Relaxed structures: CuZn(110) on ZrC(001) (rock salt structure)

The metal film is strained to fit the substrate, and the learned potential PET-MAD placed it. DFT then relaxed the substrate's upper half and the film's two nearest planes, with the rest of the film rigid.

The strained film alone (32 Cu and 32 Zn atoms), relaxed in r2SCAN+rVV10:
64
Lattice="3.3255 6.651 0 -13.3021 3.3255 0 0 0 26.6555" pbc="T T F"
Zn -2.358 1.014 14.94
Zn -6.906 3.111 14.936
Zn -2.766 3.927 14.943
Zn 1.392 4.785 14.95
Zn -7.323 6.028 14.934
Zn -3.172 6.841 14.933
Zn -7.737 8.936 14.93
Cu -5.042 4.98 15.048
Zn -11.476 5.162 14.95
Cu -5.448 7.904 15.046
Cu -4.635 2.058 15.057
Cu -0.479 2.901 15.057
Cu -9.204 4.137 15.062
Cu -0.882 5.801 15.055
Cu 3.268 6.64 15.06
Cu -9.605 7.04 15.061
Zn -0.315 1.439 17.023
Cu -2.614 2.466 17.006
Zn -9.047 2.679 17.026
Cu 1.544 3.306 16.977
Zn -4.893 3.516 17.032
Cu -11.349 3.708 17.012
Zn -0.736 4.34 17.026
Cu -7.196 4.551 16.998
Cu -3.029 5.381 17.002
Zn -9.473 5.587 17.028
Cu 1.131 6.207 17.024
Zn -5.309 6.42 17.028
Zn -1.15 7.252 17.026
Cu -7.598 7.455 17.008
Cu -3.445 8.287 16.999
Zn -9.876 8.496 17.022
Zn -2.223 1.041 19.025
Cu -4.509 2.08 19.025
Cu -0.352 2.912 19.025
Zn -6.796 3.12 19.025
Cu -13.239 3.327 19.025
Zn -2.639 3.951 19.025
Cu -9.082 4.159 19.025
Zn 1.518 4.782 19.025
Cu -4.925 4.99 19.025
Zn -11.368 5.198 19.025
Cu -0.768 5.822 19.025
Zn -7.211 6.029 19.025
Zn -3.054 6.861 19.025
Cu -9.498 7.069 19.025
Cu -5.341 7.9 19.025
Zn -7.627 8.939 19.025
Zn -0.145 1.457 21.08
Cu -6.588 1.665 21.08
Cu -2.431 2.496 21.08
Zn -8.874 2.704 21.08
Zn -4.717 3.535 21.08
Cu -11.16 3.743 21.08
Zn -0.56 4.367 21.08
Cu -7.003 4.574 21.08
Cu -2.846 5.406 21.08
Zn -9.29 5.614 21.08
Cu 1.31 6.237 21.08
Zn -5.133 6.445 21.08
Cu -11.576 6.653 21.08
Zn -0.976 7.277 21.08
Cu -7.419 7.484 21.08
Zn -9.705 8.524 21.08

The substrate's slab alone (36 C and 36 Zr atoms), relaxed in r2SCAN+rVV10:
72
Lattice="3.3255 6.651 0 -13.3021 3.3255 0 0 0 26.6555" pbc="T T F"
C -9.976 3.325 5.5
C -6.651 3.324 5.5
C -3.325 3.325 5.5
C 0 3.325 5.5
C -9.976 6.65 5.5
C -6.651 6.65 5.5
C -3.325 6.65 5.5
C 0 6.65 5.5
C 3.326 6.65 5.5
Zr -4.988 1.663 5.564
Zr -1.663 1.663 5.564
Zr -11.639 4.988 5.564
Zr -8.314 4.988 5.564
Zr -4.988 4.988 5.564
Zr -1.663 4.988 5.564
Zr 1.663 4.988 5.564
Zr -8.314 8.314 5.564
Zr -4.988 8.314 5.564
Zr 0 0 7.835
C -4.988 1.663 7.835
C -1.663 1.663 7.835
Zr -9.977 3.325 7.835
Zr -6.651 3.325 7.835
Zr -3.326 3.325 7.835
Zr 0 3.325 7.835
C -11.639 4.988 7.835
C -8.314 4.988 7.835
C -4.988 4.988 7.835
C -1.663 4.988 7.835
C 1.663 4.988 7.835
Zr -9.977 6.651 7.835
Zr -6.651 6.651 7.835
Zr -3.325 6.651 7.835
Zr 0 6.651 7.835
C -8.314 8.314 7.835
C -4.988 8.314 7.835
C 0 0 10.193
Zr -4.988 1.663 10.165
Zr -1.663 1.663 10.165
C -9.976 3.325 10.193
C -6.651 3.325 10.193
C -3.325 3.325 10.193
C 0 3.325 10.193
Zr -11.639 4.988 10.165
Zr -8.314 4.988 10.165
Zr -4.988 4.988 10.165
Zr -1.663 4.988 10.165
Zr 1.663 4.988 10.165
C -9.977 6.651 10.193
C -6.651 6.651 10.193
C -3.325 6.651 10.193
C 0 6.651 10.193
Zr -8.314 8.314 10.165
Zr -4.988 8.314 10.165
Zr 0 0 12.447
Zr -9.977 3.325 12.447
Zr -6.651 3.325 12.447
Zr -3.326 3.325 12.447
Zr 0 3.325 12.447
Zr -9.977 6.651 12.447
Zr -6.651 6.651 12.447
Zr -3.326 6.651 12.447
Zr 0 6.651 12.447
C -4.988 1.663 12.507
C -1.663 1.663 12.507
C -11.639 4.989 12.507
C -8.314 4.989 12.507
C -4.988 4.989 12.507
C -1.663 4.989 12.507
C 1.663 4.989 12.507
C -8.314 8.314 12.507
C -4.988 8.314 12.507

The strained film alone (32 Cu and 32 Zn atoms), relaxed in r2SCAN+rVV10:
64
Lattice="3.3255 6.651 0 -13.3021 3.3255 0 0 0 26.6555" pbc="T T F"
Zn -2.041 0.956 14.826
Zn -6.614 3.034 14.826
Zn -2.457 3.865 14.826
Zn 1.7 4.697 14.826
Zn -11.187 5.112 14.826
Zn -7.03 5.944 14.826
Zn -2.873 6.775 14.826
Zn -7.445 8.854 14.826
Cu -4.328 1.995 14.951
Cu -0.171 2.826 14.951
Cu -8.9 4.073 14.951
Cu -4.743 4.905 14.951
Cu -0.586 5.736 14.951
Cu -9.316 6.983 14.951
Cu -5.159 7.814 14.951
Cu -9.732 9.893 14.951
Zn 0.033 1.371 16.915
Cu -2.254 2.41 16.889
Zn -8.697 2.618 16.915
Zn -4.54 3.449 16.915
Cu -10.983 3.657 16.889
Zn -0.383 4.281 16.915
Cu -6.826 4.489 16.889
Cu -2.669 5.32 16.889
Zn -9.112 5.528 16.915
Cu 1.488 6.151 16.889
Zn -4.955 6.359 16.915
Cu -11.399 6.567 16.889
Zn -0.798 7.19 16.915
Cu -7.242 7.398 16.889
Cu -3.085 8.23 16.889
Zn -9.528 8.437 16.915
Zn -2.041 0.957 18.915
Cu -4.327 1.996 18.915
Cu -0.17 2.828 18.915
Zn -6.613 3.035 18.915
Zn -2.456 3.867 18.915
Cu -8.9 4.075 18.915
Zn 1.701 4.698 18.915
Cu -4.743 4.906 18.915
Zn -11.186 5.114 18.915
Cu -0.586 5.737 18.915
Zn -7.029 5.945 18.915
Zn -2.872 6.777 18.915
Cu -9.315 6.984 18.915
Cu -5.158 7.816 18.915
Zn -7.445 8.855 18.915
Cu -9.731 9.894 18.915
Zn 0.038 1.373 20.97
Cu -2.248 2.412 20.97
Zn -8.692 2.62 20.97
Zn -4.535 3.451 20.97
Cu -10.978 3.659 20.97
Zn -0.378 4.283 20.97
Cu -6.821 4.49 20.97
Cu -2.664 5.322 20.97
Zn -9.107 5.53 20.97
Cu 1.493 6.153 20.97
Zn -4.95 6.361 20.97
Cu -11.394 6.569 20.97
Zn -0.794 7.192 20.97
Cu -7.237 7.4 20.97
Cu -3.08 8.231 20.97
Zn -9.523 8.439 20.97
